Relaxed structures from a DFT study of the reaction Si-CH3 + HBr → Si-Br + CH4 of one molecule with one Si-CH3 bond in organosilicate glass (SiCOH) with two methyl groups to three Si (modelled as Si27C18O45H54)

They can include metastable forms, forms that only their symmetry keeps from distorting, and reference structures, such as a clean host or a free molecule. Many lattices were held, and may come from another functional. Learned potentials proposed many of the starting structures, and made any amorphous part.

A cell of the film after the reaction, with the volatile product taken out (1 Br, 17 C, 51 H, 45 O and 27 Si atoms), relaxed in r2SCAN+rVV10:
141
Lattice="12.0142 -0.9735 0.2358 -0.9962 12.2226 0.3549 0.2379 0.334 12.0871" pbc="T T T"
H 6.101 2.877 0.332
H 1.096 8.884 0.298
O 0.529 6.103 0.35
H 3.591 1.635 0.515
Si 2.032 5.553 0.586
H 7.774 2.596 0.842
O 4.106 8.799 0.954
Si 11.211 5.481 1.449
H 9.956 9.777 1.412
H 9.123 11.328 1.556
O 7.992 6.106 1.833
H -0.429 8.796 1.946
C 9.691 10.579 2.11
O 2.317 5.443 2.169
O 10.736 4.149 2.259
O 5.774 7.381 2.419
C -0.537 7.817 2.421
Si 4.638 8.533 2.442
H 11.354 1.087 2.454
H 10.614 11.05 2.459
H 9.637 1.433 2.644
Si 7.28 7.073 2.9
H 1.572 9.855 2.931
H 0.35 7.634 3.038
O 5.231 9.917 3.027
C 10.608 1.489 3.146
O 8.093 8.45 3.07
H 10.623 6.892 3.341
H 3.342 2.802 3.377
O 3.437 8.032 3.398
H 0.679 11.299 3.437
H 7.364 3.654 3.483
Si 8.717 9.886 3.507
Si 11.009 3.231 3.578
Si 2.072 4.899 3.681
C 1.487 10.616 3.713
H 2.423 11.184 3.72
H 5.686 0.36 3.803
O 0.551 4.353 3.794
H 7.666 1.951 3.892
H 10.569 0.841 4.027
H 4.338 4.138 3.978
O 7.485 10.858 3.967
C 3.361 3.649 4.07
H 1.021 2.087 4.153
C 7.409 2.931 4.305
O 7.254 6.257 4.29
Si 5.949 10.493 4.377
C 5.98 -0.292 4.631
H 0.564 0.424 4.561
H 6.41 2.856 4.746
O 2.223 6.149 4.72
O 10.09 3.742 4.82
O 9.683 9.643 4.792
H 2.219 0.979 4.852
C 1.17 1.283 4.872
Si 3.077 7.502 4.886
H 3.267 3.271 5.092
Si 1.157 9.828 5.347
H 6.534 0.297 5.364
O -0.312 9.133 5.375
Si 8.66 3.463 5.546
O 5.994 9.295 5.49
H 4.071 11.569 5.476
O 2.229 8.64 5.647
O 9.315 7.161 5.679
Si 7.933 6.34 5.759
O 4.414 7.221 5.763
Si 10.152 8.53 5.864
O 8.205 4.846 6.286
Si 5.603 8.076 6.47
O 1.26 10.912 6.543
Si 0.636 1.747 6.564
O 8.816 2.344 6.712
H 5.166 4.877 6.73
O 6.878 7.102 6.717
O 11.027 0.933 6.795
O 1.293 3.15 7.078
H 5.644 3.269 7.294
H 1.197 6.268 7.269
O 9.963 9.132 7.344
H 3.964 3.797 7.447
Si 9.594 1.164 7.483
C 5.003 4.13 7.513
O 1.049 0.57 7.607
H 2.853 5.848 7.711
Br 7.408 11.539 7.679
O 5.175 8.603 7.936
H 4.081 0.197 8.032
C 1.814 5.81 8.049
Si 0.905 11.406 8.058
H 11.082 6.425 8.24
Si 1.215 4.109 8.401
Si 10.476 8.722 8.845
O -0.033 10.301 8.8
C 2.488 11.683 8.94
H 1.725 6.426 8.952
H 9.477 6.483 8.97
C 10.492 6.893 9.036
H 3.08 10.765 9.019
O 9.72 1.483 9.057
O 11.68 3.24 9.113
Si 5.445 4.758 9.192
O 5.356 6.375 9.322
Si 5.546 7.97 9.396
O 6.948 4.236 9.518
O 2.067 3.37 9.579
O 7.064 8.354 9.784
O 9.474 9.453 9.893
H 2.317 12.079 9.942
Si 10.475 2.601 9.986
H 10.917 6.574 9.993
O 9.425 3.785 10.309
O 4.473 4.147 10.346
O 4.53 8.639 10.457
H 1.455 9.15 10.622
Si 8.122 9.148 10.737
H 6.806 11.208 10.661
Si 3.081 3.489 10.841
Si 7.928 4.15 10.803
H 4.082 1.247 11.011
H 11.702 0.928 11.298
O 7.961 5.65 11.427
C 7.411 10.7 11.418
C 11.085 1.804 11.526
C 1.993 9.422 11.535
H 2.178 10.5 11.513
C 3.386 1.843 11.608
H 2.457 1.275 11.725
H 7.29 1.923 11.658
H 8.211 11.387 11.71
Si 3.566 8.505 11.752
O 2.413 4.445 11.978
O 3.318 6.918 12.012
O 8.55 8.154 11.964
H 11.686 2.509 12.111
C 7.338 2.94 12.064
H 10.246 1.479 12.15
H 6.779 10.503 12.29
O 10.34 6.226 12.423
Si 8.775 6.622 12.405

A cell of the film after the reaction, with the volatile product taken out (1 Br, 17 C, 51 H, 45 O and 27 Si atoms), relaxed in r2SCAN+rVV10:
141
Lattice="12.0142 -0.9735 0.2358 -0.9962 12.2226 0.3549 0.2379 0.334 12.0871" pbc="T T T"
H 6.116 2.849 0.327
O 0.529 6.126 0.326
H 3.611 1.663 0.556
Si 2.026 5.57 0.588
H 7.791 2.578 0.837
O 4.09 8.823 0.971
Si 11.215 5.488 1.439
H 9.95 9.785 1.417
H 9.156 11.353 1.601
O 7.981 6.097 1.841
H -0.422 8.797 1.945
C 9.708 10.577 2.134
O 10.758 4.144 2.24
O 2.281 5.463 2.176
O 5.774 7.4 2.411
C -0.535 7.817 2.418
H 11.376 1.086 2.452
Si 4.634 8.547 2.453
H 10.644 11.019 2.487
H 9.655 1.426 2.62
Si 7.274 7.077 2.901
H 1.587 9.848 2.946
H 0.35 7.631 3.038
O 5.226 9.928 3.046
C 10.621 1.487 3.134
O 8.103 8.444 3.07
H 10.622 6.894 3.334
H 3.339 2.826 3.363
H 7.328 3.706 3.437
O 3.441 8.034 3.413
H 0.681 11.288 3.439
Si 8.725 9.877 3.522
Si 11.006 3.232 3.568
Si 2.057 4.914 3.689
C 1.491 10.61 3.725
H 2.423 11.185 3.739
H 5.701 0.367 3.831
H 7.623 1.993 3.803
O 0.538 4.362 3.818
H 10.574 0.842 4.016
H 4.33 4.169 3.955
O 7.492 10.848 3.979
H 1.049 2.092 4.138
C 3.358 3.671 4.058
C 7.37 2.963 4.241
O 7.233 6.269 4.294
Si 5.956 10.495 4.394
H 0.589 0.432 4.552
C 6.004 -0.283 4.657
H 6.372 2.88 4.682
O 2.215 6.159 4.732
O 10.058 3.745 4.785
O 9.681 9.624 4.813
H 2.24 0.988 4.857
C 1.191 1.293 4.863
Si 3.078 7.506 4.9
H 3.28 3.291 5.08
H 6.574 0.306 5.378
O -0.309 9.118 5.387
Si 1.155 9.825 5.36
Si 8.622 3.458 5.497
O 5.994 9.291 5.501
H 4.1 11.586 5.517
O 9.316 7.135 5.68
O 2.236 8.647 5.665
Si 7.922 6.331 5.76
O 4.414 7.216 5.774
Si 10.152 8.504 5.878
O 8.178 4.827 6.269
Si 0.633 1.762 6.547
Si 5.603 8.072 6.481
O 8.758 2.305 6.633
O 1.251 10.916 6.55
O 11.033 1.012 6.74
H 5.064 4.896 6.75
O 6.88 7.099 6.727
O 1.326 3.135 7.094
H 5.7 3.325 7.261
H 1.217 6.264 7.312
Si 9.588 1.175 7.425
O 9.961 9.09 7.363
H 3.988 3.704 7.491
C 4.997 4.124 7.522
O 0.969 0.554 7.582
Br 7.501 11.49 7.637
H 2.875 5.823 7.727
O 5.174 8.597 7.947
H 3.986 0.33 8.043
C 1.84 5.791 8.078
Si 0.873 11.423 8.055
H 11.109 6.405 8.267
Si 1.233 4.09 8.419
O -0.028 10.296 8.808
Si 10.487 8.699 8.863
C 2.438 11.777 8.943
O 9.692 1.514 8.995
H 1.768 6.397 8.99
H 9.508 6.455 9.005
H 3.08 10.893 9.015
O 11.693 3.22 9.115
C 10.521 6.872 9.065
Si 5.447 4.752 9.201
O 5.363 6.369 9.331
Si 5.56 7.963 9.403
O 6.949 4.225 9.522
O 2.074 3.347 9.604
O 7.084 8.342 9.768
O 9.492 9.431 9.915
H 2.241 12.154 9.948
Si 10.464 2.59 9.96
H 10.951 6.559 10.021
O 9.435 3.789 10.302
O 4.476 4.148 10.36
O 4.568 8.636 10.484
H 1.487 9.136 10.584
H 6.938 11.27 10.597
Si 8.125 9.137 10.738
Si 7.936 4.141 10.803
Si 3.087 3.49 10.865
H 4.092 1.252 11.061
H 11.64 0.862 11.248
O 7.959 5.638 11.434
C 7.404 10.691 11.4
C 11.038 1.746 11.488
C 2.007 9.426 11.501
H 2.192 10.503 11.46
H 7.315 1.906 11.647
C 3.4 1.856 11.654
H 2.472 1.289 11.785
Si 3.578 8.515 11.759
H 8.187 11.313 11.844
O 2.414 4.459 11.987
O 3.328 6.929 12.031
O 8.524 8.148 11.978
H 10.183 1.426 12.092
H 11.644 2.426 12.096
C 7.356 2.921 12.059
H 6.646 10.484 12.164
H 1.333 9.237 12.342
O 10.332 6.233 12.428
Si 8.763 6.616 12.413

A cell of the film after the gas was taken out (18 C, 54 H, 45 O and 27 Si atoms), relaxed in r2SCAN+rVV10:
144
Lattice="12.0142 -0.9735 0.2358 -0.9962 12.2226 0.3549 0.2379 0.334 12.0871" pbc="T T T"
H 6.146 2.809 0.317
O 0.565 6.138 0.326
H 3.586 1.668 0.568
Si 2.049 5.537 0.558
H 7.824 2.506 0.798
O 4.145 8.785 0.937
Si 11.238 5.455 1.431
H 10.043 9.713 1.412
H 9.266 11.29 1.597
O 7.978 6.017 1.801
H -0.406 8.755 1.965
O 2.322 5.381 2.139
C 9.792 10.498 2.133
O 10.798 4.094 2.208
H 11.432 1.041 2.373
O 5.8 7.351 2.401
C -0.538 7.772 2.428
Si 4.661 8.498 2.428
H 9.708 1.363 2.545
H 10.724 10.925 2.515
Si 7.302 7.009 2.869
H 1.613 9.781 2.937
O 8.152 8.368 3.018
O 5.243 9.874 3.046
C 10.672 1.425 3.06
H 0.331 7.573 3.065
H 7.373 3.689 3.349
H 10.605 6.849 3.325
H 3.381 2.758 3.352
O 3.452 7.981 3.366
H 0.685 11.21 3.421
Si 11.042 3.164 3.526
Si 8.774 9.791 3.492
H 7.651 1.964 3.665
Si 2.09 4.844 3.655
C 1.5 10.543 3.713
H 2.425 11.13 3.733
O 0.572 4.295 3.784
H 5.78 0.308 3.89
H 10.633 0.767 3.934
H 4.362 4.106 3.95
O 7.54 10.768 3.942
C 3.391 3.606 4.043
H 1.091 2.011 4.079
C 7.399 2.923 4.13
O 7.272 6.21 4.266
Si 6.008 10.415 4.381
H 0.627 0.355 4.503
H 6.393 2.831 4.553
C 6.102 -0.356 4.698
O 10.084 3.657 4.741
O 2.245 6.097 4.69
H 2.273 0.916 4.826
C 1.224 1.22 4.815
O 9.698 9.532 4.805
Si 3.103 7.447 4.856
H 3.3 3.231 5.066
H 6.71 0.225 5.396
Si 8.636 3.356 5.427
O -0.285 9.048 5.4
Si 1.179 9.758 5.351
O 6.078 9.206 5.481
O 2.266 8.58 5.635
H 4.212 11.525 5.588
Si 7.949 6.234 5.737
O 9.342 7.045 5.685
O 4.451 7.161 5.714
Si 10.172 8.418 5.875
O 8.197 4.722 6.218
Si 5.643 7.987 6.448
Si 0.636 1.704 6.486
O 8.728 2.166 6.517
O 1.291 10.846 6.542
H 7.812 11.235 6.51
O 11.05 0.972 6.664
O 6.898 6.99 6.709
H 4.871 4.898 6.764
O 1.361 3.058 7.043
H 5.797 3.438 7.135
Si 9.563 1.022 7.321
H 1.219 6.177 7.266
O 9.964 9.02 7.354
O 0.954 0.487 7.525
H 4.067 3.508 7.505
C 4.993 4.091 7.492
C 7.754 11.606 7.538
H 2.871 5.756 7.718
H 6.704 11.625 7.848
O 5.193 8.514 7.907
H 3.981 0.308 8.033
C 1.83 5.713 8.047
Si 0.879 11.377 8.03
H 8.286 10.881 8.162
H 11.138 6.344 8.259
Si 1.236 4.004 8.372
O -0.013 10.243 8.789
O 9.66 1.428 8.893
Si 10.509 8.634 8.851
C 2.426 11.763 8.938
H 1.731 6.32 8.955
H 9.541 6.386 9.006
H 3.07 10.884 9.046
O 11.692 3.113 9.051
C 10.551 6.809 9.06
Si 5.449 4.691 9.18
O 5.374 6.308 9.333
Si 5.571 7.901 9.373
O 6.948 4.155 9.496
O 2.078 3.266 9.562
O 7.096 8.29 9.732
Si 10.446 2.473 9.865
O 9.503 9.372 9.893
H 2.204 12.162 9.929
H 10.989 6.501 10.014
O 9.44 3.688 10.239
O 4.474 4.079 10.331
O 4.578 8.595 10.443
H 7.197 11.324 10.55
H 1.501 9.098 10.597
Si 8.135 9.068 10.715
Si 3.074 3.44 10.831
Si 7.956 4.062 10.76
H 11.632 0.736 11.135
H 4.05 1.193 11.103
C 11.016 1.607 11.386
O 8.008 5.563 11.384
H 2.236 10.47 11.441
C 7.421 10.629 11.366
C 2.041 9.396 11.5
H 7.305 1.843 11.626
C 3.369 1.829 11.674
Si 3.61 8.475 11.737
H 2.433 1.282 11.831
O 2.39 4.443 11.916
H 6.498 10.438 11.924
H 10.16 1.262 11.976
H 11.608 2.283 12.013
C 7.374 2.859 12.032
O 3.366 6.891 12.017
O 8.527 8.077 11.95
H 8.132 11.124 12.034
O 10.356 6.195 12.416
Si 8.781 6.545 12.381
H 1.382 9.224 12.357

A cell of the film with the gas or its products, at a minimum along the reaction's path (1 Br, 18 C, 55 H, 45 O and 27 Si atoms), relaxed in r2SCAN+rVV10:
146
Lattice="12.579 0.0609 0.2249 0.062 11.8359 0.0011 0.2299 -0.0009 12.4264" pbc="T T T"
O 3.204 10.648 0.104
O 7.981 11.583 0.244
Si 4.347 11.757 0.334
H 10.342 2.095 0.394
C 11.353 2.513 0.359
Si 2.62 9.157 0.369
O 12.414 11.682 0.36
O 1 9.259 0.454
H 2.957 4.231 0.6
H 6.298 8.194 0.607
H 8.841 5.757 0.673
H 7.261 1.442 0.895
Si 7.036 10.469 1.023
O 3.639 1.175 1.116
Si 2.22 1.961 1.114
C 10.819 9.46 1.088
Br 6.754 2.753 1.211
H 5.892 6.37 1.201
Si 12.429 10.322 1.225
O 5.573 11.162 1.206
H 5.179 4.762 1.265
H 10.487 6.069 1.258
H 9.993 10.132 1.333
H 11.632 2.787 1.382
C 2.479 3.739 1.453
H 9.722 4.494 1.54
C 9.541 5.572 1.495
H 1.528 4.243 1.651
H 10.762 8.581 1.736
C 5.229 5.721 1.781
H 4.23 6.154 1.76
H 4.323 8.423 2.04
C 3.239 8.542 1.988
O 1.237 1.31 2.226
H 3.126 3.86 2.326
H 2.768 7.598 2.276
O 7.646 10.204 2.507
O 0.207 10.729 2.536
H 8.998 1.19 2.683
H 2.957 9.283 2.747
O 8.453 7.732 2.976
Si 8.846 6.158 3.091
Si 0.434 0.332 3.218
O 7.496 5.314 3.46
Si 5.875 5.535 3.49
C 8.808 1.432 3.734
Si 8.188 9.19 3.663
H 10.516 10.021 3.733
O 11.627 1.122 3.837
H 8.121 2.283 3.756
H 2.599 5.358 3.841
H 8.297 0.573 4.178
O 5.186 4.272 4.243
H 0.855 5.345 4.187
O 9.93 5.946 4.301
O 5.555 6.871 4.38
C 9.73 9.795 4.456
O 1.324 0.086 4.552
Si 10.376 1.829 4.589
O 10.653 3.44 4.618
C 1.851 5.396 4.637
O 7.027 9.003 4.809
H 4.909 1.372 5.085
H 1.948 6.368 5.133
H 10.102 8.998 5.114
H 9.566 10.681 5.073
O 1.821 2.573 5.226
H 6.583 1.819 5.45
Si 10.185 4.784 5.4
Si 6.363 7.702 5.513
Si 1.554 1.086 5.804
C 5.544 1.933 5.778
Si 5.133 3.717 5.785
Si 2.114 4.054 5.866
O 10.331 1.327 6.146
O 7.54 6.78 6.149
O 8.829 4.491 6.243
O 3.652 4.05 6.403
O 11.361 5.239 6.427
H 7.357 10.983 6.375
O 2.79 0.597 6.714
O 0.248 1.056 6.743
O 6.207 4.544 6.688
H 0.357 7.92 6.703
O 5.353 8.093 6.703
H 5.458 1.479 6.768
H 11.903 9.41 6.808
Si 7.603 5.333 6.918
O 1.092 4.245 7.129
H 8.478 0.193 7.181
H 8.758 10.274 7.195
C 8.013 11.075 7.247
O 4.119 10.258 7.337
Si 11.335 1.515 7.401
C 12.283 8.648 7.499
Si 12.087 4.497 7.701
H 11.429 8.06 7.85
O 11.345 3.052 7.899
Si 3.001 11.298 7.859
Si 4.904 8.991 7.96
O 1.609 10.523 8.033
O 10.83 0.512 8.563
Si 0.592 9.424 8.65
H 4.238 3.041 8.739
C 7.874 5.59 8.717
O 6.179 9.54 8.794
Si 7.027 10.94 8.777
O 5.967 0.393 8.876
H 8.709 6.276 8.89
O 3.967 8.145 8.955
H 2.482 5.444 9.091
H 8.088 4.647 9.232
H 6.982 6.034 9.173
O 3.385 0.114 9.268
C 11.914 5.424 9.274
H 12.449 6.376 9.271
H 10.862 5.61 9.509
H 8.597 1.925 9.569
O 1.408 8.378 9.587
Si 4.723 0.881 9.81
C 4.469 2.695 9.752
O 12.106 10.298 9.8
Si 2.826 7.704 10.032
Si 11.477 11.773 9.968
H 5.337 3.252 10.117
H 12.332 4.81 10.08
C 2.729 5.873 10.067
O 7.939 10.891 10.123
H 3.609 2.944 10.384
H 3.701 5.469 10.37
O 12.502 1.026 10.498
C 8.324 1.837 10.629
H 7.285 2.15 10.741
H 1.984 5.529 10.792
O 10.277 11.638 11.041
Si 8.62 0.087 11.128
H 8.948 2.537 11.193
O 5.078 0.385 11.318
O 3.236 8.228 11.518
H 6.705 9.068 11.502
Si 12.775 1.288 12.088
O 1.725 1.753 12.081
H 11.548 3.429 12.188
H 8.139 8.455 12.348
C 7.151 8.907 12.488
H 10.922 9.134 12.475

A cell of the film with the gas or its products, at a minimum along the reaction's path (1 Br, 18 C, 55 H, 45 O and 27 Si atoms), relaxed in r2SCAN+rVV10:
146
Lattice="12.579 0.0609 0.2249 0.062 11.8359 0.0011 0.2299 -0.0009 12.4264" pbc="T T T"
H 10.733 9.011 0.214
O 1.019 9.777 0.206
C 11.509 2.887 0.291
Si 2.519 9.207 0.446
O 8.267 10.942 0.369
O 11.943 0.112 0.501
H 3.039 4.214 0.451
H 7.29 8.065 0.554
C 6.453 8.768 0.629
Si 4.419 11.707 0.556
H 8.981 5.943 0.808
O 3.482 10.436 0.876
O 3.685 1.228 1.123
Si 2.244 1.972 1.074
H 6.071 6.075 1.238
C 10.94 9.376 1.226
Si 12.357 10.531 1.209
C 2.452 3.78 1.264
H 1.476 4.276 1.293
H 5.696 8.33 1.287
Si 7.037 10.38 1.292
O 5.842 11.484 1.288
H 11.635 3.002 1.374
H 10.627 6.226 1.398
H 5.541 4.403 1.482
H 2.052 7.02 1.504
H 9.858 4.649 1.634
C 9.679 5.729 1.625
H 10.035 9.855 1.6
H 4.42 5.74 1.774
C 2.524 7.962 1.804
C 5.461 5.425 1.871
H 11.172 8.517 1.865
H 3.538 7.741 2.15
H 2.964 3.986 2.208
O 1.282 1.431 2.254
O 0.24 10.842 2.515
H 9.05 1.897 2.576
H 1.972 8.358 2.664
O 7.645 10.263 2.787
Si 0.475 0.431 3.219
Si 8.984 6.252 3.243
O 8.504 7.801 3.177
C 8.877 1.689 3.639
O 7.694 5.313 3.6
Si 6.063 5.441 3.606
H 8.504 0.664 3.711
O 11.674 1.228 3.84
Si 8.197 9.23 3.907
H 8.089 2.371 3.977
H 2.844 5.365 3.975
H 10.514 10.034 3.975
H 1.091 5.322 4.264
O 5.437 4.183 4.417
O 10.092 6.079 4.435
O 5.649 6.806 4.418
O 1.393 0.146 4.52
Si 10.428 1.96 4.575
O 10.756 3.557 4.684
C 2.071 5.391 4.747
C 9.724 9.853 4.711
O 6.981 9.015 4.981
H 2.138 6.368 5.24
H 4.998 1.351 5.347
O 2.032 2.581 5.307
H 9.565 10.772 5.279
H 10.088 9.084 5.402
Si 10.355 4.896 5.51
Si 6.366 7.656 5.604
H 6.702 1.702 5.665
Si 1.642 1.093 5.804
C 5.681 1.888 6.013
Si 5.332 3.685 5.975
Si 2.312 4.049 5.98
O 10.351 1.397 6.112
O 7.601 6.808 6.219
O 9.032 4.638 6.412
O 3.84 4.046 6.548
O 11.589 5.302 6.486
H 7.297 10.98 6.535
O 2.807 0.488 6.734
O 0.294 1.104 6.673
O 5.319 7.962 6.785
O 6.403 4.533 6.865
H 5.586 1.46 7.013
Si 7.751 5.414 7.061
H 12.533 7.953 7.07
H 11.507 9.394 7.091
O 1.263 4.22 7.226
Si 11.388 1.556 7.349
H 8.264 2.331 7.401
H 8.48 9.961 7.351
O 4.023 10.11 7.394
C 7.928 10.905 7.426
H 8.649 11.722 7.411
C 11.974 8.63 7.723
Si 12.253 4.5 7.757
O 11.452 3.08 7.882
O 1.464 10.425 7.925
Si 2.893 11.163 7.859
Si 4.825 8.861 8.028
H 11.174 8.054 8.199
O 10.905 0.521 8.488
C 8.224 2.385 8.488
Si 0.46 9.428 8.723
H 7.241 2.724 8.812
H 8.998 3.065 8.845
C 7.979 5.864 8.83
H 8.416 1.401 8.906
H 8.821 6.556 8.937
O 6.06 9.429 8.916
Si 6.872 10.855 8.917
O 5.755 0.257 8.977
H 4.2 2.895 8.97
O 3.865 7.973 8.963
H 7.083 6.392 9.177
C 12.029 5.381 9.348
O 3.238 11.782 9.311
H 12.533 6.349 9.382
H 8.144 5.007 9.487
H 2.389 5.411 9.585
H 10.964 5.53 9.553
O 1.324 8.392 9.63
Si 4.5 0.669 9.94
O 12.09 10.396 9.921
C 4.286 2.491 9.986
Si 11.428 11.867 9.96
Si 2.752 7.783 10.132
H 12.438 4.758 10.151
O 7.739 10.915 10.296
O 12.404 1.132 10.542
H 3.367 2.748 10.52
H 5.132 2.98 10.479
C 2.615 5.985 10.489
H 3.575 5.624 10.877
O 10.127 11.798 10.912
H 1.845 5.772 11.237
Si 8.607 11.707 11.39
O 4.855 11.839 11.39
O 3.255 8.589 11.454
Br 7.82 1.936 11.795
Si 12.686 1.427 12.121
O 1.716 1.585 12.096
H 6.242 8.884 12.058
H 12.058 3.817 12.238
H 10.671 2.752 12.512

A cell of the film after the reaction, with the volatile product taken out (1 Br, 17 C, 51 H, 45 O and 27 Si atoms), relaxed in r2SCAN+rVV10:
141
Lattice="12.579 0.0609 0.2249 0.062 11.8359 0.0011 0.2299 -0.0009 12.4264" pbc="T T T"
H 10.704 9.04 0.194
O 0.981 9.74 0.227
C 11.449 2.862 0.302
O 8.2 11.17 0.42
O 11.939 0.107 0.55
H 2.932 4.242 0.508
H 7.346 8.198 0.456
C 6.492 8.879 0.541
Si 2.502 9.224 0.469
Si 4.374 11.749 0.608
H 9.012 5.964 0.789
O 3.418 10.488 0.904
Si 2.189 1.989 1.131
O 3.645 1.275 1.167
H 5.729 8.394 1.158
C 10.883 9.396 1.214
Si 12.333 10.512 1.235
C 2.37 3.799 1.335
H 6.014 6.151 1.257
Si 7.014 10.468 1.308
H 11.579 2.992 1.383
H 1.389 4.283 1.391
H 5.539 4.454 1.438
H 10.655 6.196 1.41
O 5.779 11.524 1.375
H 2.088 7.031 1.532
H 9.844 4.635 1.605
C 9.692 5.718 1.613
H 9.983 9.909 1.555
H 4.38 5.742 1.796
C 2.545 7.982 1.828
C 5.431 5.456 1.869
H 11.058 8.529 1.859
H 3.566 7.78 2.165
O 1.244 1.404 2.304
H 2.905 4.008 2.265
O 0.227 10.799 2.544
H 9.023 1.889 2.61
H 1.992 8.369 2.691
O 7.613 10.244 2.798
Si 8.981 6.232 3.226
O 8.512 7.786 3.16
Si 0.442 0.388 3.258
O 7.685 5.295 3.565
Si 6.055 5.429 3.596
C 8.848 1.715 3.678
H 8.44 0.704 3.778
O 11.624 1.156 3.875
Si 8.211 9.21 3.901
H 10.522 10.062 3.934
H 8.089 2.432 4.007
H 2.81 5.375 3.975
H 1.056 5.342 4.262
O 5.426 4.163 4.395
O 10.068 6.048 4.436
O 5.674 6.788 4.43
O 1.343 0.112 4.574
Si 10.413 1.95 4.602
O 10.809 3.536 4.67
C 2.036 5.393 4.747
C 9.742 9.861 4.673
O 7.062 8.953 5.04
H 4.965 1.281 5.228
H 9.567 10.777 5.245
O 1.933 2.571 5.301
H 2.113 6.359 5.257
H 10.126 9.101 5.364
Si 10.338 4.854 5.497
H 6.653 1.634 5.63
Si 6.39 7.607 5.637
Si 1.587 1.086 5.84
C 5.615 1.808 5.932
Si 5.288 3.61 5.931
Si 2.262 4.033 5.964
O 10.318 1.428 6.153
O 8.989 4.511 6.332
O 7.556 6.701 6.308
O 3.8 3.992 6.504
O 11.521 5.296 6.52
H 7.412 11.094 6.548
O 0.25 1.081 6.733
O 2.786 0.538 6.764
O 5.301 7.957 6.767
H 5.477 1.367 6.921
O 6.378 4.385 6.863
H 11.631 9.336 6.994
Si 7.73 5.257 7.057
H 12.636 7.884 7.054
O 1.228 4.227 7.219
O 4.105 10.184 7.348
Si 11.346 1.569 7.397
H 8.816 10.48 7.435
H 8.373 0.37 7.476
C 7.998 11.206 7.466
C 12.062 8.586 7.667
Si 12.223 4.508 7.78
Si 2.937 11.178 7.849
O 11.423 3.091 7.931
O 1.539 10.386 7.883
Si 4.882 8.918 7.987
H 11.237 8.035 8.127
O 10.835 0.558 8.548
Si 0.518 9.405 8.677
C 8.054 5.505 8.848
O 6.175 9.465 8.797
Si 6.926 10.914 8.915
O 5.779 0.283 9.046
H 4.157 2.878 8.97
H 8.832 6.261 8.999
O 3.926 8.099 8.986
H 8.379 4.573 9.323
O 3.268 11.753 9.325
C 12.062 5.395 9.376
H 7.148 5.852 9.355
H 12.573 6.361 9.388
H 2.506 5.461 9.542
H 11.01 5.547 9.635
O 1.365 8.391 9.623
O 12.133 10.387 9.838
Si 4.5 0.678 9.978
C 4.235 2.493 9.994
Si 11.438 11.833 9.967
Si 2.809 7.832 10.134
H 12.51 4.77 10.156
O 7.769 10.848 10.314
H 3.3 2.732 10.509
H 5.059 3.014 10.491
C 2.724 6.024 10.455
O 12.401 1.097 10.572
H 3.687 5.672 10.84
O 10.185 11.647 10.967
H 1.954 5.784 11.197
Br 7.957 2.015 11.287
O 4.785 0.043 11.444
Si 8.636 11.715 11.351
O 3.264 8.626 11.48
H 6.304 9.032 11.966
O 1.679 1.611 12.142
Si 12.658 1.415 12.151
H 11.973 3.792 12.236
H 10.613 2.702 12.533
